Relaxed structures from a DFT study of interstitial H at the coincidence interface of C54 TiSi2(001) with Ta-terminated WC-type TaN(0001)

They can include metastable forms and reference structures, such as a clean host or a free molecule. Learned potentials proposed many of the starting structures, and made any amorphous part.

A periodic cell (HN57Si84Ta76Ti42), relaxed in r2SCAN with the first 59 atoms held:
260
Lattice="11.873 4.1324 0 2.3153 12.3972 0 0.4343 0.3208 24.1686" pbc="T T T"
Si 9.677 5.184 0.043
Si 1.862 6.778 0.019
Si 11.534 9.243 0.044
Si 6.886 9.517 0.03
Si 9.254 13.651 0
Si 4.654 2.365 0.056
Si 4.646 5.151 0.074
Si 6.914 6.719 0.055
Si 11.966 6.687 0.053
Ti 7.105 4.066 0.214
Ti 4.449 7.797 0.209
Si 2.211 9.549 0.192
Ti 6.93 12.13 0.25
Si 11.642 14.684 0.176
Ti 2.358 3.856 0.275
Ti 9.185 8.05 0.252
Ti 11.47 12.011 0.262
Ti 2.332 12.211 0.251
Si 2.337 1.17 0.476
Si 9.191 10.695 0.472
N 4.454 2.196 20.539
N 1.575 2.393 20.547
N 8.96 4.377 20.502
N 6.085 4.59 20.497
N 3.201 4.788 20.518
N 10.556 6.762 20.51
N 7.686 6.989 20.485
N 4.837 7.207 20.481
N 1.982 7.398 20.511
N 12.201 9.172 20.499
N 9.325 9.377 20.541
N 6.466 9.595 20.469
N 3.54 9.807 20.475
N 8.063 11.978 20.526
N 5.159 12.203 20.525
N 12.563 14.166 20.527
N 9.671 14.342 20.477
N 14.159 16.542 20.509
N 10.945 11.767 20.552
Ta 7.452 3.585 21.884
Ta 4.952 8.907 21.865
Ta 6.556 11.261 21.943
Ta 8.157 13.649 21.947
Ta 4.6 3.892 22.011
Ta 1.677 4.059 21.974
Ta 11.893 5.793 21.985
Ta 8.993 6.063 21.969
Ta 6.201 6.26 21.992
Ta 3.402 6.442 21.974
Ta 10.73 8.451 21.969
Ta 7.803 8.623 21.984
Ta 2.095 9.028 22.011
Ta 12.369 10.837 21.98
Ta 3.634 11.432 21.972
Ta 11.091 13.462 21.982
Ta 12.641 15.888 22.016
Ta 2.965 1.464 22.104
Ta 9.436 11.041 22.095
Si 5.025 10.939 24.163
Ti 3.356 5.923 2.216
Ti 8.179 5.929 2.207
Si 8.245 3.186 2.304
Si 5.745 4.522 2.287
Si 10.537 4.508 2.308
Si 0.971 4.554 2.293
Si 5.791 7.327 2.285
Si 10.562 7.305 2.266
Si 3.29 8.661 2.296
Ti 5.719 10.054 2.283
Si 12.854 11.476 2.322
Ti 8.127 14.201 2.311
Ti 1.023 1.825 2.396
Si 3.483 3.159 2.386
Si 8.05 8.702 2.358
Ti 10.508 10.032 2.392
Si 3.419 11.456 2.379
Si 8.096 11.475 2.422
Si 5.759 12.79 2.427
Si 10.43 12.799 2.404
Ti 12.862 14.192 2.37
Si 8.113 4.553 4.429
Ti 5.763 5.92 4.442
Ti 10.533 5.926 4.433
Si 3.413 7.293 4.427
Si 8.183 7.296 4.418
Si 5.693 8.646 4.423
Si 1.006 0.401 4.479
Ti 3.41 1.805 4.524
Si 1.063 3.22 4.504
Si 5.829 3.208 4.477
Si 3.35 4.553 4.457
Si 10.47 8.631 4.485
Ti 3.356 10.035 4.458
Ti 8.107 10.049 4.494
Ti 12.873 10.055 4.464
Si 5.757 11.415 4.477
Si 10.506 11.446 4.495
Si 8.072 12.833 4.508
Si 12.831 12.802 4.478
Ti 10.477 14.223 4.484
Si 12.877 15.586 4.475
Ti 6.931 7.978 6.537
Si 2.161 2.491 6.648
Si 6.924 2.49 6.64
Ti 4.574 3.856 6.622
Ti 9.343 3.86 6.599
Si 2.228 5.231 6.632
Si 6.99 5.234 6.606
Si 11.749 5.282 6.577
Si 4.511 6.573 6.589
Si 9.281 6.563 6.562
Ti 2.181 7.96 6.583
Ti 11.685 7.991 6.631
Si 4.584 9.344 6.558
Si 9.339 9.374 6.59
Si 2.149 10.731 6.57
Si 11.654 10.727 6.593
Si 6.901 10.764 6.587
Ti 4.553 12.13 6.575
Ti 9.3 12.147 6.611
Si 6.965 13.534 6.641
Si 11.699 13.51 6.586
Si 6.893 9.386 8.634
Si 4.57 10.701 8.642
Si 2.298 1.084 8.71
Si 6.855 6.626 8.669
Ti 9.325 7.948 8.681
Si 2.221 9.382 8.666
Si 9.235 10.719 8.686
Ti 11.669 12.124 8.7
Si 11.667 14.843 8.742
Ti 14.033 16.276 8.67
Si 4.564 2.461 8.793
Ti 6.995 3.868 8.849
Si 9.392 5.223 8.771
Si 4.611 5.263 8.766
Si 2.101 6.603 8.761
Si 11.67 6.604 8.784
Ti 4.522 7.978 8.755
Si 11.668 9.41 8.759
Ti 6.94 12.126 8.778
Si 9.373 13.522 8.775
Ti 2.176 3.862 8.861
Si 8.007 8.676 10.583
Si 3.471 11.48 10.594
Ti 1.171 1.776 10.809
Ti 8.017 5.972 10.759
Ti 10.292 9.94 10.823
Ti 5.745 10.045 10.822
Ti 13.017 14.271 10.807
Ti 3.251 5.727 10.852
Si 12.878 11.606 10.876
Si 10.437 12.616 10.894
Ti 8.227 14.389 10.865
Si 3.452 3.083 11.004
Si 8.475 3.079 11.023
Si 5.726 4.645 11.008
Si 10.792 4.596 11.013
Si 10.405 7.151 11.019
Si 5.597 7.407 11.008
Si 5.771 12.682 11.026
Si 3.388 8.589 11.056
Si 12.553 8.828 11.057
Si 8.065 11.558 11.079
H 7.758 6.906 12.306
Ta 3.666 11.467 13.136
Ta 2.986 1.502 13.238
Ta 7.832 8.7 13.164
Ta 12.357 10.76 13.232
Ta 11.028 13.496 13.22
Ta 7.379 3.671 13.269
Ta 4.586 3.867 13.251
Ta 1.785 4.046 13.276
Ta 11.938 5.801 13.274
Ta 9.125 6.05 13.279
Ta 6.167 6.232 13.258
Ta 10.752 8.443 13.265
Ta 4.944 8.868 13.29
Ta 2.019 9.036 13.261
Ta 9.48 11.079 13.267
Ta 6.541 11.264 13.301
Ta 12.595 15.796 13.254
Ta 3.339 6.51 13.37
Ta 8.152 13.593 13.364
N 1.587 2.395 14.734
N 8.947 4.37 14.729
N 10.589 6.776 14.745
N 7.711 6.989 14.707
N 12.239 9.135 14.737
N 9.332 9.382 14.697
N 6.452 9.594 14.716
N 3.547 9.812 14.707
N 10.951 11.773 14.716
N 5.156 12.204 14.707
N 12.547 14.149 14.725
N 9.663 14.385 14.736
N 14.15 16.531 14.696
N 4.468 2.197 14.75
N 6.066 4.596 14.752
N 3.219 4.811 14.762
N 4.849 7.2 14.764
N 1.927 7.41 14.76
N 8.058 11.955 14.772
Ta 7.83 8.651 16.148
Ta 3.666 11.474 16.143
Ta 2.967 1.464 16.175
Ta 7.468 3.646 16.169
Ta 4.584 3.858 16.185
Ta 1.71 4.07 16.181
Ta 11.963 5.814 16.169
Ta 9.085 6.041 16.165
Ta 6.211 6.262 16.172
Ta 3.326 6.472 16.192
Ta 10.707 8.429 16.169
Ta 4.943 8.87 16.163
Ta 2.057 9.083 16.167
Ta 12.318 10.82 16.172
Ta 9.442 11.036 16.176
Ta 6.554 11.256 16.174
Ta 11.051 13.428 16.165
Ta 8.167 13.646 16.19
Ta 12.659 15.823 16.162
N 4.463 2.189 17.636
N 1.588 2.404 17.632
N 8.968 4.369 17.614
N 6.086 4.586 17.621
N 3.206 4.799 17.634
N 10.583 6.762 17.621
N 7.707 6.986 17.612
N 4.828 7.2 17.618
N 1.942 7.415 17.627
N 12.202 9.153 17.625
N 9.324 9.375 17.62
N 6.446 9.592 17.609
N 3.554 9.813 17.606
N 10.939 11.762 17.625
N 8.058 11.977 17.629
N 5.164 12.202 17.619
N 12.55 14.156 17.619
N 9.671 14.369 17.622
N 14.161 16.546 17.613
Ta 4.942 8.869 19.047
Ta 2.964 1.466 19.098
Ta 7.468 3.64 19.058
Ta 4.584 3.855 19.083
Ta 1.704 4.074 19.084
Ta 11.956 5.818 19.078
Ta 9.083 6.038 19.066
Ta 6.203 6.254 19.062
Ta 3.328 6.465 19.075
Ta 10.7 8.433 19.076
Ta 7.827 8.655 19.06
Ta 2.059 9.083 19.071
Ta 12.321 10.821 19.079
Ta 9.444 11.039 19.096
Ta 6.556 11.26 19.068
Ta 3.669 11.477 19.062
Ta 11.055 13.424 19.075
Ta 8.168 13.643 19.077
Ta 12.663 15.821 19.072

A periodic cell (HN57Si84Ta76Ti42), relaxed in r2SCAN with the first 59 atoms held:
260
Lattice="11.873 4.1324 0 2.3153 12.3972 0 0.4343 0.3208 24.1686" pbc="T T T"
Si 9.677 5.184 0.043
Si 1.862 6.778 0.019
Si 11.534 9.243 0.044
Si 6.886 9.517 0.03
Si 9.254 13.651 0
Si 4.654 2.365 0.056
Si 4.646 5.151 0.074
Si 6.914 6.719 0.055
Si 11.966 6.687 0.053
Ti 7.105 4.066 0.214
Ti 4.449 7.797 0.209
Si 2.211 9.549 0.192
Ti 6.93 12.13 0.25
Si 11.642 14.684 0.176
Ti 2.358 3.856 0.275
Ti 9.185 8.05 0.252
Ti 11.47 12.011 0.262
Ti 2.332 12.211 0.251
Si 2.337 1.17 0.476
Si 9.191 10.695 0.472
N 4.454 2.196 20.539
N 1.575 2.393 20.547
N 8.96 4.377 20.502
N 6.085 4.59 20.497
N 3.201 4.788 20.518
N 10.556 6.762 20.51
N 7.686 6.989 20.485
N 4.837 7.207 20.481
N 1.982 7.398 20.511
N 12.201 9.172 20.499
N 9.325 9.377 20.541
N 6.466 9.595 20.469
N 3.54 9.807 20.475
N 8.063 11.978 20.526
N 5.159 12.203 20.525
N 12.563 14.166 20.527
N 9.671 14.342 20.477
N 14.159 16.542 20.509
N 10.945 11.767 20.552
Ta 7.452 3.585 21.884
Ta 4.952 8.907 21.865
Ta 6.556 11.261 21.943
Ta 8.157 13.649 21.947
Ta 4.6 3.892 22.011
Ta 1.677 4.059 21.974
Ta 11.893 5.793 21.985
Ta 8.993 6.063 21.969
Ta 6.201 6.26 21.992
Ta 3.402 6.442 21.974
Ta 10.73 8.451 21.969
Ta 7.803 8.623 21.984
Ta 2.095 9.028 22.011
Ta 12.369 10.837 21.98
Ta 3.634 11.432 21.972
Ta 11.091 13.462 21.982
Ta 12.641 15.888 22.016
Ta 2.965 1.464 22.104
Ta 9.436 11.041 22.095
Si 5.025 10.939 24.163
Ti 3.361 5.926 2.218
Ti 8.183 5.932 2.209
Si 8.251 3.19 2.305
Si 5.749 4.526 2.289
Si 10.542 4.513 2.311
Si 0.976 4.558 2.294
Si 5.795 7.33 2.286
Si 10.566 7.308 2.266
Si 3.294 8.664 2.298
Ti 5.724 10.057 2.284
Si 12.858 11.481 2.323
Ti 8.132 14.205 2.312
Ti 1.027 1.829 2.395
Si 3.488 3.162 2.385
Si 8.054 8.704 2.361
Ti 10.512 10.036 2.392
Si 3.424 11.459 2.377
Si 8.101 11.479 2.422
Si 5.764 12.795 2.427
Si 10.435 12.803 2.406
Ti 12.867 14.197 2.371
Si 8.123 4.555 4.435
Ti 5.775 5.925 4.445
Ti 10.543 5.932 4.435
Si 3.424 7.297 4.429
Si 8.195 7.3 4.422
Si 5.706 8.649 4.425
Si 1.018 0.406 4.477
Ti 3.422 1.809 4.524
Si 1.073 3.224 4.502
Si 5.841 3.212 4.477
Si 3.363 4.557 4.458
Si 10.479 8.636 4.486
Ti 3.367 10.039 4.459
Ti 8.12 10.053 4.494
Ti 12.884 10.059 4.465
Si 5.767 11.419 4.475
Si 10.518 11.45 4.496
Si 8.084 12.837 4.508
Si 12.842 12.806 4.481
Ti 10.488 14.227 4.486
Si 12.887 15.591 4.479
Ti 6.944 7.981 6.541
Si 2.176 2.498 6.646
Si 6.939 2.494 6.642
Ti 4.589 3.861 6.623
Ti 9.357 3.868 6.608
Si 2.242 5.238 6.633
Si 7.005 5.241 6.611
Si 11.762 5.282 6.572
Si 4.525 6.578 6.593
Si 9.294 6.57 6.572
Ti 2.195 7.965 6.586
Ti 11.7 7.998 6.628
Si 4.595 9.347 6.56
Si 9.353 9.379 6.595
Si 2.162 10.734 6.572
Si 11.667 10.732 6.595
Si 6.916 10.775 6.583
Ti 4.565 12.135 6.572
Ti 9.314 12.151 6.611
Si 6.979 13.541 6.641
Si 11.712 13.514 6.589
Si 6.897 9.403 8.621
Si 4.584 10.709 8.639
Si 2.319 1.092 8.704
Si 6.884 6.635 8.684
Ti 9.348 7.957 8.696
Si 2.244 9.388 8.671
Si 9.256 10.728 8.689
Ti 11.696 12.127 8.704
Si 11.685 14.847 8.747
Ti 14.049 16.281 8.669
Si 4.585 2.468 8.797
Si 9.405 5.231 8.793
Si 4.64 5.269 8.762
Si 2.126 6.601 8.767
Si 11.703 6.599 8.764
Ti 4.547 7.984 8.761
Si 11.691 9.414 8.758
Ti 6.958 12.135 8.777
Si 9.393 13.523 8.775
Ti 2.201 3.869 8.858
Ti 7.016 3.871 8.851
Si 8.007 8.72 10.571
Si 3.491 11.491 10.591
Ti 1.192 1.783 10.804
Ti 8.032 6.018 10.798
Ti 10.308 9.935 10.822
Ti 5.757 10.063 10.82
Ti 13.033 14.274 10.809
Ti 3.323 5.749 10.854
Si 12.927 11.623 10.892
Si 10.468 12.614 10.893
Ti 8.261 14.398 10.866
Si 3.47 3.093 11.001
Si 8.5 3.104 11.024
Si 5.762 4.649 11.011
Si 10.821 4.579 11.016
Si 10.55 7.133 10.986
Si 5.701 7.439 11.011
Si 5.796 12.697 11.028
Si 3.417 8.575 11.059
Si 12.605 8.892 11.06
Si 8.078 11.573 11.08
H 8.599 7.326 12.023
Ta 3.662 11.473 13.135
Ta 2.983 1.504 13.239
Ta 4.587 3.868 13.249
Ta 6.157 6.224 13.246
Ta 7.798 8.662 13.154
Ta 12.35 10.767 13.237
Ta 11.023 13.495 13.221
Ta 7.38 3.672 13.265
Ta 1.788 4.045 13.276
Ta 11.934 5.807 13.268
Ta 9.114 6.046 13.281
Ta 10.757 8.45 13.27
Ta 4.934 8.868 13.289
Ta 2.016 9.039 13.262
Ta 9.474 11.07 13.264
Ta 6.537 11.263 13.301
Ta 12.594 15.796 13.255
Ta 3.321 6.509 13.376
Ta 8.149 13.59 13.363
N 1.583 2.395 14.733
N 8.942 4.369 14.729
N 10.587 6.781 14.747
N 7.704 6.989 14.689
N 12.235 9.134 14.735
N 9.328 9.377 14.693
N 6.444 9.592 14.713
N 3.543 9.814 14.708
N 10.946 11.773 14.715
N 5.153 12.205 14.708
N 12.544 14.15 14.727
N 9.659 14.381 14.736
N 14.147 16.534 14.694
N 4.467 2.197 14.751
N 6.066 4.594 14.751
N 3.217 4.81 14.764
N 4.842 7.201 14.763
N 1.919 7.415 14.765
N 8.055 11.951 14.769
Ta 7.827 8.649 16.143
Ta 3.664 11.475 16.142
Ta 2.964 1.464 16.175
Ta 7.465 3.644 16.167
Ta 4.582 3.858 16.184
Ta 1.708 4.07 16.181
Ta 11.959 5.815 16.168
Ta 9.082 6.041 16.163
Ta 6.208 6.261 16.167
Ta 3.323 6.473 16.192
Ta 10.704 8.429 16.169
Ta 4.939 8.87 16.162
Ta 2.053 9.085 16.169
Ta 12.315 10.821 16.174
Ta 9.438 11.034 16.174
Ta 6.551 11.255 16.172
Ta 11.047 13.428 16.166
Ta 8.165 13.644 16.189
Ta 12.656 15.824 16.162
N 4.462 2.189 17.635
N 1.586 2.404 17.632
N 8.966 4.37 17.613
N 6.084 4.586 17.619
N 3.204 4.799 17.634
N 10.581 6.762 17.62
N 7.705 6.986 17.61
N 4.826 7.199 17.616
N 1.94 7.415 17.628
N 12.2 9.153 17.626
N 9.321 9.374 17.619
N 6.444 9.591 17.607
N 3.552 9.813 17.606
N 10.936 11.762 17.625
N 8.056 11.976 17.628
N 5.163 12.202 17.619
N 12.548 14.156 17.619
N 9.669 14.369 17.622
N 14.159 16.546 17.613
Ta 4.941 8.868 19.046
Ta 2.963 1.466 19.098
Ta 7.467 3.64 19.057
Ta 4.583 3.855 19.082
Ta 1.703 4.074 19.084
Ta 11.955 5.818 19.078
Ta 9.081 6.038 19.065
Ta 6.202 6.254 19.06
Ta 3.327 6.465 19.075
Ta 10.698 8.433 19.075
Ta 7.825 8.655 19.059
Ta 2.058 9.083 19.072
Ta 12.32 10.821 19.079
Ta 9.442 11.038 19.095
Ta 6.555 11.26 19.067
Ta 3.668 11.477 19.062
Ta 11.054 13.424 19.075
Ta 8.167 13.642 19.076
Ta 12.661 15.821 19.072

A slab (HN57Si84Ta76Ti42), relaxed in r2SCAN with the first 59 atoms held:
260
Lattice="11.873 4.1324 0 2.3153 12.3972 0 0 0 34.83" pbc="T T F"
N 11.844 4.145 13.745
N 8.96 4.377 13.738
N 6.085 4.59 13.733
N 10.556 6.762 13.746
N 7.686 6.989 13.722
N 4.837 7.207 13.717
N 1.982 7.398 13.747
N 12.201 9.172 13.735
N 6.466 9.595 13.705
N 3.54 9.807 13.711
N 9.671 14.342 13.713
N 4.454 2.196 13.775
N 1.575 2.393 13.783
N 3.201 4.788 13.755
N 9.325 9.377 13.777
N 10.945 11.767 13.788
N 8.063 11.978 13.762
N 5.159 12.203 13.761
N 12.563 14.166 13.763
Ta 7.452 3.585 15.12
Ta 4.952 8.907 15.101
Ta 4.6 3.892 15.247
Ta 1.677 4.059 15.21
Ta 11.893 5.793 15.221
Ta 8.993 6.063 15.205
Ta 6.201 6.26 15.228
Ta 3.402 6.442 15.21
Ta 10.73 8.451 15.205
Ta 7.803 8.623 15.22
Ta 2.095 9.028 15.248
Ta 12.369 10.837 15.216
Ta 6.556 11.261 15.179
Ta 3.634 11.432 15.209
Ta 11.091 13.462 15.218
Ta 8.157 13.649 15.183
Ta 2.965 1.464 15.34
Ta 9.436 11.041 15.331
Ta 12.641 15.888 15.252
Si 10.111 5.504 17.448
Si 2.297 7.098 17.423
Si 11.968 9.564 17.449
Si 7.32 9.838 17.435
Si 5.025 10.939 17.399
Si 9.688 13.972 17.405
Si 5.088 2.686 17.46
Si 5.08 5.472 17.479
Si 7.348 7.04 17.46
Si 12.4 7.008 17.458
Ti 7.539 4.386 17.619
Ti 4.884 8.118 17.614
Si 2.646 9.87 17.597
Si 12.076 15.005 17.581
Ti 2.792 4.176 17.679
Ti 9.619 8.371 17.657
Ti 11.904 12.332 17.666
Ti 2.766 12.532 17.655
Ti 7.364 12.45 17.655
Si 2.771 1.491 17.88
Si 9.625 11.016 17.877
H 5.175 12.202 5.396
Ta 2.975 1.495 6.512
Ta 7.469 3.642 6.501
Ta 4.587 3.86 6.508
Ta 1.708 4.078 6.511
Ta 11.96 5.823 6.51
Ta 9.087 6.036 6.501
Ta 6.204 6.254 6.498
Ta 3.322 6.47 6.504
Ta 10.702 8.428 6.508
Ta 7.822 8.648 6.505
Ta 4.938 8.857 6.502
Ta 2.057 9.081 6.505
Ta 12.316 10.82 6.503
Ta 9.436 11.039 6.509
Ta 6.577 11.243 6.507
Ta 3.65 11.463 6.507
Ta 11.05 13.43 6.507
Ta 8.177 13.652 6.51
Ta 12.666 15.822 6.507
N 4.473 2.197 7.981
N 1.59 2.416 7.983
N 11.844 4.151 7.979
N 8.967 4.369 7.977
N 6.088 4.586 7.976
N 3.206 4.803 7.982
N 10.586 6.761 7.981
N 7.705 6.978 7.975
N 4.822 7.197 7.973
N 1.941 7.411 7.979
N 12.199 9.154 7.983
N 9.321 9.372 7.981
N 6.443 9.586 7.973
N 3.553 9.804 7.974
N 10.936 11.763 7.983
N 8.06 11.98 7.979
N 5.172 12.2 7.969
N 12.548 14.155 7.981
N 9.667 14.371 7.98
Ta 2.971 1.468 9.408
Ta 7.468 3.642 9.397
Ta 4.586 3.86 9.405
Ta 1.707 4.078 9.409
Ta 11.965 5.818 9.408
Ta 9.084 6.036 9.399
Ta 6.204 6.253 9.395
Ta 3.322 6.47 9.4
Ta 10.7 8.429 9.406
Ta 7.822 8.647 9.399
Ta 4.939 8.865 9.392
Ta 2.057 9.08 9.402
Ta 12.316 10.82 9.405
Ta 9.437 11.038 9.41
Ta 6.554 11.258 9.399
Ta 3.672 11.475 9.399
Ta 11.05 13.429 9.405
Ta 8.167 13.647 9.405
Ta 12.664 15.822 9.404
N 4.823 7.196 10.845
N 6.442 9.593 10.846
N 3.555 9.808 10.848
N 4.465 2.191 10.866
N 1.59 2.408 10.868
N 11.846 4.151 10.859
N 8.968 4.368 10.852
N 6.084 4.584 10.852
N 3.205 4.799 10.86
N 10.582 6.762 10.859
N 7.703 6.98 10.851
N 1.944 7.412 10.858
N 12.2 9.154 10.862
N 9.322 9.376 10.861
N 10.935 11.761 10.864
N 8.056 11.98 10.86
N 5.171 12.204 10.86
N 12.551 14.155 10.86
N 9.668 14.368 10.854
Ta 2.965 1.468 12.334
Ta 7.466 3.639 12.291
Ta 4.583 3.855 12.314
Ta 1.704 4.075 12.317
Ta 11.957 5.819 12.316
Ta 9.082 6.037 12.303
Ta 6.2 6.252 12.294
Ta 3.327 6.465 12.304
Ta 10.699 8.433 12.312
Ta 7.825 8.654 12.3
Ta 4.942 8.866 12.282
Ta 2.059 9.081 12.308
Ta 12.321 10.821 12.314
Ta 9.443 11.039 12.332
Ta 6.557 11.261 12.302
Ta 3.67 11.477 12.304
Ta 11.054 13.424 12.312
Ta 8.168 13.643 12.307
Ta 12.662 15.82 12.311
Ti 3.792 6.249 19.619
Ti 8.613 6.256 19.618
Si 8.686 3.513 19.706
Si 6.183 4.847 19.686
Si 10.972 4.84 19.722
Si 1.404 4.876 19.694
Si 11 7.624 19.681
Si 6.228 7.655 19.691
Si 3.727 8.99 19.703
Ti 6.154 10.379 19.697
Si 13.292 11.802 19.724
Ti 8.565 14.522 19.712
Ti 1.461 2.146 19.805
Si 3.918 3.479 19.78
Si 8.489 9.027 19.77
Ti 10.943 10.355 19.8
Si 3.855 11.782 19.791
Si 8.532 11.794 19.829
Si 6.194 13.109 19.831
Si 10.865 13.124 19.804
Ti 13.3 14.52 19.778
Si 3.785 4.879 21.843
Si 8.549 4.878 21.834
Ti 6.202 6.246 21.836
Si 3.845 7.625 21.826
Si 8.611 7.627 21.838
Si 6.131 8.969 21.842
Si 1.45 0.724 21.9
Ti 3.849 2.13 21.917
Si 1.504 3.545 21.905
Si 6.272 3.532 21.863
Ti 1.435 6.25 21.865
Ti 10.97 6.251 21.867
Si 10.898 8.954 21.897
Ti 3.788 10.365 21.876
Ti 8.55 10.371 21.911
Si 6.193 11.745 21.895
Si 10.945 11.778 21.895
Si 13.27 13.122 21.88
Si 8.518 13.153 21.906
Ti 10.918 14.547 21.884
Si 13.321 15.912 21.889
Si 4.966 6.916 23.949
Si 0.314 1.438 24.011
Si 2.601 2.803 24.038
Si 7.371 2.813 24.025
Ti 5.016 4.188 23.988
Ti 9.774 4.196 23.994
Si 2.662 5.562 24.016
Si 7.426 5.573 23.997
Si 9.72 6.933 23.991
Ti 2.627 8.309 23.99
Ti 7.371 8.309 23.979
Ti 12.13 8.312 24.023
Si 5.027 9.7 23.968
Si 9.79 9.697 24.028
Si 2.578 11.072 24.016
Si 7.336 11.066 24.001
Si 12.091 11.055 23.984
Ti 4.99 12.457 24.013
Ti 9.736 12.454 24.019
Si 12.143 13.841 23.978
Si 7.39 13.85 24.003
Si 5.049 2.792 26.124
Si 4.991 5.593 26.104
Si 9.785 5.578 26.123
Si 2.551 6.943 26.14
Si 7.306 6.949 26.131
Si 12.128 6.92 26.145
Ti 4.977 8.303 26.088
Si 2.675 9.698 26.14
Si 7.381 9.725 26.115
Si 12.095 9.733 26.127
Si 4.981 11.028 26.118
Ti 7.378 12.461 26.123
Ti 12.114 12.453 26.103
Si 12.129 15.176 26.11
Si 2.729 1.423 26.165
Ti 2.629 4.181 26.228
Ti 7.407 4.199 26.216
Ti 9.739 8.302 26.192
Si 9.677 11.061 26.164
Ti 2.618 12.458 26.197
Si 9.803 13.831 26.159
Ti 1.511 2.114 28.243
Si 6.001 5.004 28.249
Ti 3.728 6.234 28.247
Ti 8.512 6.247 28.218
Si 8.386 9.007 28.233
Si 3.979 11.739 28.236
Si 4.03 3.38 28.265
Si 8.792 3.368 28.254
Si 10.786 4.948 28.276
Si 1.244 4.999 28.26
Si 11.104 7.554 28.288
Si 6.123 7.671 28.298
Si 3.842 8.934 28.281
Ti 6.185 10.381 28.296
Ti 10.855 10.374 28.286
Si 8.527 11.839 28.305
Si 13.243 11.835 28.309
Si 6.219 13.097 28.324
Si 10.999 13.071 28.318
Ti 8.625 14.545 28.259
Ti 13.38 14.534 28.262
